Relaxed structures: P63/mcm Y5Si3(10-10) on Fm-3m SrS(100)

2 cells of Y5Si3(10-10) on 6 of SrS(100), with [1-210] along [011]; the film is strained by +1.0% and +0.2% in the plane and −0.2% along its normal. The learned potential PET-MAD placed the film on the substrate, for up to three pairs of terminations. DFT then relaxed up to 6 Å on each side of the interface, with the rest of the substrate held and the rest of the film rigid, and the same atoms of each slab alone.

The interface (36 S, 24 Si, 36 Sr and 40 Y atoms), relaxed in r2SCAN+rVV10:
136
Lattice="8.5205 0 0 0 12.7808 0 0 0 44.8" pbc="T T F"
S 0.004 0.003 7.118
S 4.264 0.003 7.118
S 0.004 4.264 7.118
S 4.264 4.264 7.118
S 0.004 8.524 7.118
S 4.264 8.524 7.118
Sr 2.134 2.133 7.164
Sr 6.394 2.133 7.164
Sr 2.134 6.393 7.164
Sr 6.394 6.393 7.164
Sr 2.134 10.653 7.164
Sr 6.394 10.653 7.164
Sr 0.005 0.004 10.106
Sr 4.265 0.004 10.106
S 2.133 2.134 10.121
S 6.393 2.134 10.121
Sr 0.005 4.264 10.106
Sr 4.265 4.264 10.106
S 2.133 6.395 10.121
S 6.393 6.395 10.121
Sr 0.005 8.524 10.106
Sr 4.265 8.524 10.106
S 2.133 10.655 10.121
S 6.393 10.655 10.121
S 0 0 13.128
S 4.26 0 13.128
Sr 2.13 2.13 13.128
Sr 6.39 2.13 13.128
S 0 4.26 13.128
S 4.26 4.26 13.128
Sr 2.13 6.39 13.128
Sr 6.39 6.39 13.128
S 0 8.521 13.128
S 4.26 8.521 13.128
Sr 2.13 10.651 13.128
Sr 6.39 10.651 13.128
Sr 0 0 16.14
Sr 4.26 0 16.14
S 2.13 2.13 16.14
S 6.39 2.13 16.14
Sr 0 4.26 16.14
Sr 4.26 4.26 16.14
S 2.13 6.39 16.14
S 6.39 6.39 16.14
Sr 0 8.521 16.14
Sr 4.26 8.521 16.14
S 2.13 10.651 16.14
S 6.39 10.651 16.14
Sr 2.124 2.099 19.132
Sr 6.401 2.132 19.145
S 4.215 4.261 19.143
S 4.306 8.509 19.145
Sr 2.12 10.639 19.144
Sr 6.397 10.669 19.132
S 4.262 12.775 19.142
S 0.053 4.27 19.161
Sr 6.392 6.348 19.158
Sr 2.13 6.423 19.157
S 8.47 8.5 19.162
S 0 12.776 19.154
S 6.448 2.203 22.014
S 2.073 10.562 22.01
Sr 4.213 4.161 22.118
Sr 4.306 8.601 22.124
S 2.124 2.058 22.222
Sr 0.072 4.211 22.17
S 6.395 6.223 22.186
S 2.13 6.534 22.187
Sr 8.455 8.549 22.174
S 6.401 10.698 22.221
Sr 4.263 12.768 22.168
Sr 8.52 12.771 22.214
Y 6.223 5.498 24.858
Y 2.308 7.227 24.861
Y 2.3 1.748 24.973
Y 6.233 10.984 24.974
Si 5.012 0.926 25.289
Si 3.423 4.644 25.308
Si 5.11 8.082 25.308
Si 3.519 11.801 25.288
Y 7.457 1.438 26.73
Y 1.074 11.288 26.728
Y 1.046 4.658 26.854
Y 7.487 8.068 26.852
Y 4.402 3.125 27.486
Y 4.127 9.601 27.483
Y 4.268 6.363 27.633
Si 6.858 4.8 27.83
Si 1.674 7.923 27.832
Si 1.617 1.602 27.874
Si 6.916 11.123 27.874
Y 4.266 12.753 27.85
Si 5.994 1.622 29.512
Si 2.592 4.707 29.502
Si 5.941 8.018 29.502
Si 2.539 11.101 29.512
Y 0.006 3.167 29.928
Y 0.007 6.363 29.926
Y 0.006 9.557 29.928
Y 0.007 12.753 29.926
Y 3.231 1.569 30.58
Y 5.303 4.765 30.576
Y 3.231 7.96 30.58
Y 5.303 11.155 30.576
Si 0.922 1.566 32.355
Y 6.345 1.57 32.356
Y 2.189 4.765 32.355
Si 7.612 4.775 32.354
Si 0.922 7.957 32.355
Y 6.345 7.961 32.356
Y 2.189 11.155 32.355
Si 7.612 11.165 32.354
Y 3.22 1.57 34.126
Y 5.314 4.763 34.125
Y 3.22 7.96 34.126
Y 5.314 11.154 34.125
Y 0.012 3.169 34.77
Y 0.007 6.365 34.775
Y 0.012 9.559 34.77
Y 0.007 12.756 34.775
Si 5.929 1.577 35.217
Si 2.607 4.766 35.215
Si 5.929 7.967 35.217
Si 2.607 11.156 35.215
Si 1.651 1.572 36.87
Si 6.882 4.761 36.871
Si 1.651 7.962 36.87
Si 6.882 11.151 36.871
Y 4.268 3.172 37.146
Y 4.263 6.367 37.138
Y 4.268 9.562 37.146
Y 4.263 12.757 37.138
Y 7.435 1.578 37.697
Y 1.102 4.768 37.702
Y 7.435 7.968 37.697
Y 1.102 11.158 37.702

The strained slab of P63/mcm Y5Si3(10-10) alone (24 Si and 40 Y atoms), relaxed in r2SCAN+rVV10:
64
Lattice="8.5205 0 0 0 12.7808 0 0 0 25.92" pbc="T T F"
Y 2.303 1.674 6.62
Y 6.112 5.222 6.556
Y 2.419 7.5 6.56
Y 6.236 11.038 6.62
Si 3.319 4.725 6.844
Si 5.215 7.994 6.846
Si 5.026 0.945 6.852
Si 3.512 11.77 6.852
Y 7.411 1.452 8.384
Y 1.04 4.702 8.444
Y 7.497 8.013 8.443
Y 1.126 11.26 8.382
Y 4.306 3.135 9.059
Y 4.23 9.581 9.062
Y 4.269 6.358 9.235
Si 1.614 1.589 9.433
Si 6.838 4.761 9.396
Si 1.698 7.956 9.399
Si 6.923 11.127 9.433
Y 4.268 12.749 9.43
Si 5.979 1.634 11.099
Si 2.583 4.711 11.092
Si 5.954 8.004 11.092
Si 2.558 11.082 11.098
Y 0.008 3.163 11.52
Y 0.009 6.358 11.518
Y 0.008 9.553 11.52
Y 0.009 12.749 11.518
Y 3.233 1.565 12.172
Y 5.305 4.761 12.168
Y 3.233 7.955 12.172
Y 5.305 11.151 12.168
Si 0.924 1.562 13.948
Y 6.347 1.566 13.948
Y 2.191 4.761 13.947
Si 7.614 4.771 13.946
Si 0.924 7.952 13.948
Y 6.347 7.957 13.948
Y 2.191 11.151 13.947
Si 7.614 11.161 13.946
Y 3.222 1.566 15.718
Y 5.315 4.759 15.717
Y 3.222 7.956 15.718
Y 5.315 11.149 15.717
Y 0.014 3.165 16.363
Y 0.009 6.361 16.367
Y 0.014 9.555 16.363
Y 0.009 12.751 16.367
Si 5.931 1.572 16.809
Si 2.609 4.761 16.808
Si 5.931 7.963 16.809
Si 2.609 11.152 16.808
Si 1.653 1.568 18.462
Si 6.884 4.757 18.463
Si 1.653 7.958 18.462
Si 6.884 11.147 18.463
Y 4.27 3.167 18.738
Y 4.265 6.363 18.731
Y 4.27 9.558 18.738
Y 4.265 12.753 18.731
Y 7.437 1.574 19.289
Y 1.104 4.763 19.294
Y 7.437 7.964 19.289
Y 1.104 11.154 19.294

The interface (36 S, 24 Si, 36 Sr and 40 Y atoms), relaxed in r2SCAN+rVV10:
136
Lattice="8.5205 0 0 0 12.7808 0 0 0 44.8" pbc="T T F"
S 0.004 0.003 7.245
S 4.264 0.003 7.245
S 0.004 4.264 7.245
S 4.264 4.264 7.245
S 0.004 8.524 7.245
S 4.264 8.524 7.245
Sr 2.134 2.133 7.291
Sr 6.394 2.133 7.291
Sr 2.134 6.393 7.291
Sr 6.394 6.393 7.291
Sr 2.134 10.653 7.291
Sr 6.394 10.653 7.291
Sr 0.005 0.004 10.233
Sr 4.265 0.004 10.233
S 2.133 2.134 10.248
S 6.393 2.134 10.248
Sr 0.005 4.264 10.233
Sr 4.265 4.264 10.233
S 2.133 6.395 10.248
S 6.393 6.395 10.248
Sr 0.005 8.524 10.233
Sr 4.265 8.524 10.233
S 2.133 10.655 10.248
S 6.393 10.655 10.248
S 0 0 13.255
S 4.26 0 13.255
Sr 2.13 2.13 13.255
Sr 6.39 2.13 13.255
S 0 4.26 13.255
S 4.26 4.26 13.255
Sr 2.13 6.39 13.255
Sr 6.39 6.39 13.255
S 0 8.521 13.255
S 4.26 8.521 13.255
Sr 2.13 10.651 13.255
Sr 6.39 10.651 13.255
Sr 0 0 16.267
Sr 4.26 0 16.267
S 2.13 2.13 16.267
S 6.39 2.13 16.267
Sr 0 4.26 16.267
Sr 4.26 4.26 16.267
S 2.13 6.39 16.267
S 6.39 6.39 16.267
Sr 0 8.521 16.267
Sr 4.26 8.521 16.267
S 2.13 10.651 16.267
S 6.39 10.651 16.267
S 4.225 4.258 19.184
Sr 6.314 10.644 19.184
S 4.252 0 19.31
Sr 2.08 2.114 19.268
Sr 6.389 2.127 19.259
S 8.51 4.256 19.283
Sr 2.073 6.397 19.276
Sr 6.393 6.385 19.27
S 4.25 8.507 19.307
S 8.461 8.569 19.304
Sr 2.131 10.645 19.291
S 8.463 12.726 19.279
Sr 4.319 4.241 22.011
S 6.353 2.125 22.224
Sr 8.374 12.656 22.218
Sr 4.202 0.172 22.349
S 1.99 2.108 22.299
S 1.978 6.394 22.326
S 6.35 6.37 22.255
Sr 4.184 8.311 22.322
Sr 8.358 8.651 22.272
S 2.198 10.64 22.261
Sr 8.469 4.249 22.353
S 6.03 10.606 23.161
Y 3.214 10.635 24.909
Y 1.278 1.363 24.95
Y 1.258 7.204 24.974
Y 6.351 2.511 25.13
Y 3.307 4.276 25.139
Y 6.389 5.87 25.162
Y 6.519 8.979 25.606
Y 6.752 12.166 25.599
Si 3.959 0.837 25.744
Si 0.538 4.219 25.755
Si 3.939 7.441 25.774
Si 0.596 10.41 25.869
Si 4.838 10.654 27.433
Si 8.187 1.132 27.452
Si 4.881 4.211 27.48
Si 8.178 7.353 27.463
Y 2.151 12.17 27.85
Y 2.297 8.978 27.911
Y 2.295 2.595 27.952
Y 2.232 5.795 27.952
Y 7.573 4.16 28.424
Y 5.464 1.007 28.476
Y 5.477 7.285 28.493
Y 7.547 10.514 28.547
Y 0.071 0.984 30.314
Si 3.169 0.98 30.313
Si 1.338 4.189 30.312
Y 4.436 4.179 30.313
Y 0.071 7.375 30.314
Si 3.169 7.371 30.313
Si 1.338 10.579 30.312
Y 4.436 10.569 30.313
Y 5.476 0.984 32.091
Y 7.551 4.176 32.089
Y 5.476 7.375 32.091
Y 7.551 10.566 32.089
Y 2.255 2.581 32.739
Y 2.254 5.777 32.742
Y 2.255 8.972 32.739
Y 2.254 12.168 32.742
Si 8.202 0.982 33.161
Si 4.828 4.18 33.161
Si 8.202 7.372 33.161
Si 4.828 10.57 33.161
Si 3.917 0.99 34.845
Si 0.594 4.179 34.838
Si 3.917 7.381 34.845
Si 0.594 10.569 34.838
Y 6.521 2.579 35.107
Y 6.51 5.774 35.11
Y 6.521 8.97 35.107
Y 6.51 12.165 35.11
Y 1.207 0.977 35.785
Y 3.299 4.173 35.783
Y 1.207 7.367 35.785
Y 3.299 10.564 35.783
Si 7.564 0.977 37.444
Si 5.459 4.172 37.445
Si 7.564 7.368 37.444
Si 5.459 10.562 37.445
Y 4.778 0.996 37.636
Y 8.251 4.177 37.632
Y 4.778 7.386 37.636
Y 8.251 10.568 37.632

The strained slab of P63/mcm Y5Si3(10-10) alone (24 Si and 40 Y atoms), relaxed in r2SCAN+rVV10:
64
Lattice="8.5205 0 0 0 12.7808 0 0 0 25.92" pbc="T T F"
Y 1.017 0.995 6.603
Y 3.277 4.191 6.603
Y 1.018 7.391 6.603
Y 3.275 10.581 6.603
Y 6.392 2.567 7.147
Y 6.428 5.762 7.147
Y 6.386 8.957 7.144
Y 6.421 12.153 7.143
Si 3.76 0.96 7.387
Si 0.535 4.152 7.387
Si 3.76 7.348 7.387
Si 0.534 10.543 7.387
Si 8.066 0.98 9.137
Si 4.749 4.176 9.137
Si 8.066 7.373 9.137
Si 4.749 10.567 9.137
Y 2.157 2.571 9.529
Y 2.136 5.766 9.523
Y 2.159 8.961 9.53
Y 2.139 12.156 9.524
Y 5.353 0.963 10.164
Y 7.462 4.159 10.164
Y 5.353 7.353 10.164
Y 7.463 10.55 10.162
Si 3.063 0.965 11.973
Y 8.485 0.969 11.973
Si 1.232 4.173 11.971
Y 4.329 4.163 11.972
Si 3.063 7.355 11.973
Y 8.485 7.359 11.973
Si 1.232 10.564 11.971
Y 4.329 10.554 11.972
Y 7.444 4.161 13.748
Y 7.444 10.551 13.748
Y 5.369 0.969 13.75
Y 5.369 7.359 13.75
Y 2.148 2.566 14.399
Y 2.147 5.762 14.401
Y 2.148 8.956 14.399
Y 2.147 12.152 14.401
Si 8.096 0.967 14.82
Si 4.721 4.165 14.82
Si 8.096 7.357 14.82
Si 4.721 10.555 14.82
Si 3.811 0.975 16.504
Si 0.487 4.164 16.497
Si 3.811 7.365 16.504
Si 0.487 10.554 16.497
Y 6.414 2.564 16.766
Y 6.403 5.759 16.769
Y 6.414 8.955 16.766
Y 6.403 12.149 16.769
Y 1.101 0.962 17.444
Y 3.192 4.158 17.443
Y 1.101 7.352 17.444
Y 3.192 10.548 17.443
Si 7.457 0.962 19.103
Si 5.353 4.156 19.104
Si 7.457 7.352 19.103
Si 5.353 10.547 19.104
Y 4.671 0.981 19.295
Y 8.144 4.162 19.291
Y 4.671 7.371 19.295
Y 8.144 10.552 19.291

The interface (36 S, 24 Si, 36 Sr and 40 Y atoms), relaxed in r2SCAN+rVV10:
136
Lattice="8.5205 0 0 0 12.7808 0 0 0 44.8" pbc="T T F"
S 0.004 0.003 7.008
S 4.264 0.003 7.008
S 0.004 4.264 7.008
S 4.264 4.264 7.008
S 0.004 8.524 7.008
S 4.264 8.524 7.008
Sr 2.134 2.133 7.054
Sr 6.394 2.133 7.054
Sr 2.134 6.393 7.054
Sr 6.394 6.393 7.054
Sr 2.134 10.653 7.054
Sr 6.394 10.653 7.054
Sr 0.005 0.004 9.996
Sr 4.265 0.004 9.996
S 2.133 2.134 10.012
S 6.393 2.134 10.012
Sr 0.005 4.264 9.996
Sr 4.265 4.264 9.996
S 2.133 6.395 10.012
S 6.393 6.395 10.012
Sr 0.005 8.524 9.996
Sr 4.265 8.524 9.996
S 2.133 10.655 10.012
S 6.393 10.655 10.012
S 0 0 13.018
S 4.26 0 13.018
Sr 2.13 2.13 13.018
Sr 6.39 2.13 13.018
S 0 4.26 13.018
S 4.26 4.26 13.018
Sr 2.13 6.39 13.018
Sr 6.39 6.39 13.018
S 0 8.521 13.018
S 4.26 8.521 13.018
Sr 2.13 10.651 13.018
Sr 6.39 10.651 13.018
Sr 0 0 16.031
Sr 4.26 0 16.031
S 2.13 2.13 16.031
S 6.39 2.13 16.031
Sr 0 4.26 16.031
Sr 4.26 4.26 16.031
S 2.13 6.39 16.031
S 6.39 6.39 16.031
Sr 0 8.521 16.031
Sr 4.26 8.521 16.031
S 2.13 10.651 16.031
S 6.39 10.651 16.031
S 0.042 0.002 19.039
Sr 6.383 2.118 19.003
S 4.243 4.263 18.988
Sr 6.386 6.402 19.009
S 0.04 8.52 19.026
Sr 2.114 10.652 19.017
Sr 6.406 10.652 19.024
Sr 2.145 2.131 19.075
S 0.021 4.257 19.061
Sr 2.139 6.387 19.073
S 4.223 8.553 19.087
S 4.223 12.745 19.075
S 6.347 2.11 21.881
S 6.355 6.42 21.9
S 6.486 10.647 21.922
Sr 8.402 4.248 22.041
Sr 4.365 4.269 21.97
Sr 8.45 8.469 22.039
Sr 8.438 0.067 22.057
Sr 4.379 8.583 22.103
Sr 4.373 12.718 22.104
S 2.199 2.136 22.227
S 2.163 6.373 22.209
S 1.99 10.65 22.706
Y 2.189 2.65 24.987
Y 2.115 5.944 24.975
Si 8.224 1.079 25.063
Si 4.62 4.331 25.054
Si 8.248 7.707 25.062
Si 4.658 10.949 25.057
Y 2.237 9.153 25.285
Y 2.105 12.257 25.318
Y 5.434 7.26 25.835
Y 7.429 10.594 25.768
Y 5.396 1.01 25.896
Y 7.457 4.12 25.926
Si 3.099 1.104 27.75
Si 1.23 4.271 27.724
Si 3.12 7.441 27.715
Si 1.226 10.659 27.741
Y 0.027 1.092 27.785
Y 4.271 4.258 27.761
Y 0.037 7.443 27.762
Y 4.345 10.652 27.772
Y 5.379 1.093 29.513
Y 7.468 4.28 29.502
Y 5.383 7.472 29.493
Y 7.483 10.672 29.504
Y 2.169 2.679 30.174
Y 2.168 5.875 30.176
Y 2.169 9.07 30.174
Y 2.168 12.266 30.176
Si 8.102 1.085 30.622
Si 4.757 4.276 30.619
Si 8.102 7.475 30.622
Si 4.757 10.667 30.619
Si 3.842 1.085 32.169
Si 0.495 4.273 32.167
Si 3.842 7.475 32.169
Si 0.495 10.664 32.167
Y 6.427 2.679 32.614
Y 6.428 5.874 32.612
Y 6.427 9.069 32.614
Y 6.428 12.265 32.612
Y 1.137 1.077 33.257
Y 3.196 4.274 33.257
Y 1.137 7.468 33.257
Y 3.196 10.664 33.257
Y 4.236 1.078 35.012
Si 7.403 1.083 35.043
Y 0.094 4.27 35.008
Si 5.45 4.279 35.045
Y 4.236 7.468 35.012
Si 7.403 7.473 35.043
Y 0.094 10.66 35.008
Si 5.45 10.669 35.045
Y 1.183 1.073 36.978
Y 3.15 4.267 36.985
Y 1.183 7.464 36.978
Y 3.15 10.657 36.985
Y 6.428 2.678 37.377
Y 6.429 5.877 37.379
Y 6.428 9.069 37.377
Y 6.429 12.268 37.379
Si 3.998 1.088 37.806
Si 0.334 4.274 37.801
Si 3.998 7.478 37.806
Si 0.334 10.664 37.801

The strained slab of P63/mcm Y5Si3(10-10) alone (24 Si and 40 Y atoms), relaxed in r2SCAN+rVV10:
64
Lattice="8.5205 0 0 0 12.7808 0 0 0 25.92" pbc="T T F"
Si 8.307 1.249 6.54
Si 4.589 4.439 6.538
Si 8.309 7.644 6.539
Si 4.589 10.833 6.538
Y 2.269 2.703 7.019
Y 2.106 5.899 7.001
Y 2.271 9.094 7.018
Y 2.107 12.289 7.004
Y 5.463 0.928 7.372
Y 7.433 4.118 7.374
Y 5.464 7.315 7.372
Y 7.433 10.512 7.373
Si 3.14 1.06 9.331
Y 8.498 1.074 9.329
Si 1.236 4.264 9.33
Y 4.398 4.276 9.328
Si 3.14 7.45 9.33
Y 8.499 7.466 9.328
Si 1.236 10.654 9.331
Y 4.399 10.666 9.328
Y 5.404 1.093 11.08
Y 7.493 4.287 11.08
Y 5.404 7.484 11.08
Y 7.494 10.677 11.08
Y 2.189 2.68 11.741
Y 2.188 5.876 11.743
Y 2.189 9.07 11.741
Y 2.188 12.266 11.743
Si 8.122 1.086 12.188
Si 4.777 4.277 12.186
Si 8.122 7.476 12.188
Si 4.777 10.667 12.186
Si 3.862 1.086 13.736
Si 0.515 4.274 13.734
Si 3.862 7.476 13.736
Si 0.515 10.664 13.734
Y 6.447 2.68 14.181
Y 6.449 5.875 14.179
Y 6.447 9.07 14.181
Y 6.449 12.265 14.179
Y 1.157 1.078 14.824
Y 3.216 4.275 14.824
Y 1.157 7.469 14.824
Y 3.216 10.665 14.824
Y 4.256 1.079 16.579
Si 7.423 1.084 16.61
Y 0.114 4.271 16.575
Si 5.47 4.28 16.612
Y 4.256 7.469 16.579
Si 7.423 7.474 16.61
Y 0.114 10.661 16.575
Si 5.47 10.67 16.612
Y 1.203 1.074 18.545
Y 1.203 7.465 18.545
Y 3.17 4.268 18.552
Y 3.17 10.658 18.552
Y 6.448 2.679 18.944
Y 6.449 5.878 18.946
Y 6.448 9.069 18.944
Y 6.449 12.269 18.946
Si 4.018 1.089 19.373
Si 0.354 4.275 19.368
Si 4.018 7.479 19.373
Si 0.354 10.665 19.368
